Relaxed structures: Immm CsS(101) on F-43m InP(110)

2 cells of CsS(101) on 3 of InP(110), with [010] along [1-1-2]; the film is strained by −0.6% and −1.7% in the plane and +1.5% along its normal. The learned potential PET-MAD placed the film on the substrate, for up to three pairs of terminations. DFT then relaxed up to 6 Å on each side of the interface, with the rest of the substrate held and the rest of the film rigid, and the same atoms of each slab alone.

The interface (20 Cs, 33 In, 33 P and 20 S atoms), relaxed in r2SCAN+rVV10:
106
Lattice="4.162 5.886 0 -8.3241 5.886 0 0 0 56" pbc="T T F"
P -2.083 4.235 6.517
P 2.079 4.235 6.517
P -2.083 10.121 6.517
In -4.165 5.468 7.178
In -0.003 5.468 7.178
In -4.165 11.354 7.178
In -2.078 2.93 8.737
In -6.24 8.816 8.737
In -2.078 8.816 8.737
P 0.002 1.466 8.837
P -4.16 7.352 8.837
P 0.002 7.352 8.837
P -2.08 4.383 10.871
P 2.082 4.383 10.871
In -4.16 5.865 10.931
In 0.002 5.865 10.931
P -2.08 10.269 10.871
In -4.16 11.752 10.931
P 0 1.472 12.977
In -2.081 2.943 12.977
In 2.081 2.943 12.977
P -4.162 7.357 12.977
P 0 7.357 12.977
In -2.081 8.829 12.977
In 0 0 15.058
P -6.243 4.414 15.058
P -2.081 4.415 15.058
P 2.081 4.415 15.058
In -4.162 5.886 15.058
In 0 5.886 15.058
P 0 1.472 17.139
In -2.081 2.943 17.139
In 2.081 2.943 17.139
P -4.162 7.357 17.139
P 0 7.357 17.139
In -2.081 8.829 17.139
In 0 0 19.22
P -6.243 4.414 19.22
P -2.081 4.415 19.22
P 2.081 4.415 19.22
In -4.162 5.886 19.22
In 0 5.886 19.22
P 0 1.472 21.301
In -2.081 2.943 21.301
In 2.081 2.943 21.301
P -4.162 7.357 21.301
P 0 7.357 21.301
In -2.081 8.829 21.301
In -0.013 5.881 23.349
P -6.221 4.413 23.402
P -2.083 4.392 23.391
P 2.063 4.391 23.396
In -4.143 5.898 23.385
In -4.164 11.741 23.366
P -4.106 7.404 25.448
P -0.038 7.405 25.443
P -0.008 1.405 25.465
In -2.058 2.897 25.469
In -6.241 8.765 25.47
In -2.098 8.979 25.6
In 0.026 5.391 26.93
In -4.083 5.797 27.403
In -4.287 11.575 27.448
P -2.063 4.259 27.611
P 2.033 4.145 27.668
P -6.235 4.432 27.782
Cs 0.128 8.116 29.423
S -3.303 7.008 29.621
S -0.724 1.126 29.678
Cs -6.135 8.239 30.624
S 2.218 5.837 30.908
S -4.061 5.588 30.981
Cs -0.95 4.486 31.105
Cs -2.995 10.28 31.247
Cs 2.667 6.634 34.049
Cs -3.556 6.612 34.058
S -1.624 3.958 34.774
S -6.657 5.678 34.772
S -0.414 5.678 34.772
S -3.705 9.844 34.774
Cs 1.48 3.055 35.999
Cs -0.601 8.941 35.999
Cs -1.436 5.112 38.059
Cs -3.517 10.998 38.059
S 0.458 2.486 39.285
S -4.575 4.206 39.283
S 1.668 4.206 39.283
S -1.623 8.372 39.285
Cs -4.762 7.469 40.51
Cs 1.481 7.469 40.51
Cs 0.646 3.639 42.57
Cs -1.435 9.525 42.57
S -2.493 2.734 43.794
S -5.784 6.9 43.796
S 0.459 6.9 43.796
S -4.574 8.62 43.794
Cs -2.683 5.997 45.04
Cs 3.56 5.997 45.04
Cs -5.59 8.048 47.079
Cs 0.653 8.048 47.079
S -0.394 1.25 48.321
S -3.694 5.413 48.318
S 2.549 5.413 48.318
S -2.475 7.136 48.321
Cs -0.621 4.541 49.493
Cs -2.702 10.427 49.493

The strained slab of Immm CsS(101) alone (20 Cs and 20 S atoms), relaxed in r2SCAN+rVV10:
40
Lattice="4.162 5.886 0 -8.3241 5.886 0 0 0 33.6" pbc="T T F"
Cs -5.598 8.03 6.607
Cs 0.651 8.032 6.606
S -2.532 7.147 7.749
S -0.447 1.267 7.761
S -3.763 5.43 7.773
S 2.484 5.436 7.778
Cs -0.643 4.535 8.983
Cs -2.727 10.413 8.987
Cs -3.523 6.572 11.031
Cs 2.725 6.581 11.041
S -1.633 3.947 12.275
S -6.666 5.667 12.273
S -0.423 5.667 12.273
S -3.714 9.833 12.275
Cs 1.472 3.044 13.5
Cs -0.609 8.93 13.5
Cs -1.445 5.101 15.56
Cs -3.526 10.987 15.56
S 0.449 2.475 16.786
S -4.584 4.195 16.784
S 1.659 4.195 16.784
S -1.632 8.361 16.786
Cs -4.77 7.458 18.011
Cs 1.473 7.458 18.011
Cs 0.637 3.628 20.071
Cs -1.444 9.514 20.071
S -2.502 2.723 21.295
S -5.793 6.889 21.297
S 0.45 6.889 21.297
S -4.583 8.609 21.295
Cs -2.692 5.986 22.541
Cs 3.551 5.986 22.541
Cs -5.598 8.037 24.58
Cs 0.645 8.037 24.58
S -0.402 1.239 25.822
S -3.703 5.402 25.819
S 2.54 5.402 25.819
S -2.483 7.125 25.822
Cs -0.63 4.53 26.994
Cs -2.711 10.416 26.994
